Relaxed surfaces of Tl3TaTe4 (I-43m)

Miller indices refer to the conventional cell with roughly a = 8.3 Å. A slab's termination, or an adsorbate's site, needn't be the most stable one. Unless it was free, the lattice is the bulk crystal's, which may come from another functional.

A (110) slab (3 Ta, 12 Te and 9 Tl atoms), relaxed in r2SCAN+rVV10:
24
Lattice="7.1768 0 0 -2.3923 6.7664 0 0 0 32.4795" pbc="T T F"
Tl -0.308 4.657 7.935
Te 1.524 2.054 8.247
Ta 2.449 3.354 10.3
Te 1.523 5.798 10.28
Te 5.05 3.433 10.426
Tl 7.113 0.173 10.498
Te 1.592 2.212 12.492
Tl 4.817 1.788 13.347
Tl 0.038 5.136 13.255
Te 3.935 5.597 14.109
Ta 0.038 0.047 16.24
Te 2.646 0.038 16.24
Te -0.813 2.514 16.24
Tl 2.431 3.436 16.24
Te 3.935 5.597 18.371
Tl 4.817 1.788 19.132
Tl 0.038 5.136 19.224
Te 1.592 2.212 19.987
Tl 7.113 0.173 21.982
Te 5.05 3.433 22.054
Ta 2.449 3.354 22.18
Te 1.523 5.798 22.199
Te 1.524 2.054 24.233
Tl -0.308 4.657 24.545

A (100) slab (3 Ta, 12 Te and 9 Tl atoms), relaxed in r2SCAN+rVV10:
24
Lattice="8.2871 0 0 0 8.2871 0 0 0 26.1989" pbc="T T F"
Te 6.755 1.532 7.489
Te 1.532 6.755 7.489
Ta 0 0 8.904
Tl 4.144 0 9
Tl 0 4.144 9
Tl 4.144 4.144 9.187
Te 1.524 1.524 10.42
Te 6.763 6.763 10.42
Te 5.661 2.626 11.617
Te 2.626 5.661 11.617
Tl 0 0 13.099
Tl 4.144 0 13.099
Tl 0 4.144 13.099
Ta 4.144 4.144 13.099
Te 2.626 2.626 14.582
Te 5.661 5.661 14.582
Te 6.763 1.524 15.779
Te 1.524 6.763 15.779
Tl 4.144 4.144 17.012
Tl 4.144 0 17.198
Tl 0 4.144 17.198
Ta 0 0 17.295
Te 1.532 1.532 18.709
Te 6.755 6.755 18.709

A (110) slab (4 Ta, 16 Te and 12 Tl atoms), relaxed in r2SCAN+rVV10 with the first 12 atoms held:
32
Lattice="7.1768 0 0 -2.3923 6.7664 0 0 0 38.3394" pbc="T T F"
Ta 0 0 16.24
Te 2.608 0 16.24
Te -0.869 2.459 16.24
Tl 2.392 3.383 16.24
Te 3.915 5.537 18.369
Tl 4.785 1.692 19.17
Tl 0 5.075 19.17
Te 1.523 2.154 19.97
Tl 0 0 22.1
Ta 2.392 3.383 22.1
Te 5.001 3.383 22.1
Te 1.523 5.842 22.1
Tl -0.342 4.618 7.937
Te 1.493 2.016 8.241
Ta 2.416 3.312 10.298
Te 1.491 5.755 10.281
Te 5.016 3.391 10.423
Tl 7.084 0.128 10.494
Te 1.561 2.164 12.49
Tl 4.791 1.739 13.343
Tl 0.009 5.09 13.265
Te 3.903 5.547 14.109
Te 1.51 2.164 24.23
Tl 0.006 5.122 24.996
Tl 4.793 1.707 25.074
Te 3.953 5.547 25.849
Tl 2.3 3.511 27.845
Te 2.624 0.007 27.916
Ta 4.808 6.695 28.041
Te 6.276 2.372 28.058
Te 3.885 5.399 30.098
Tl 4.443 1.235 30.402
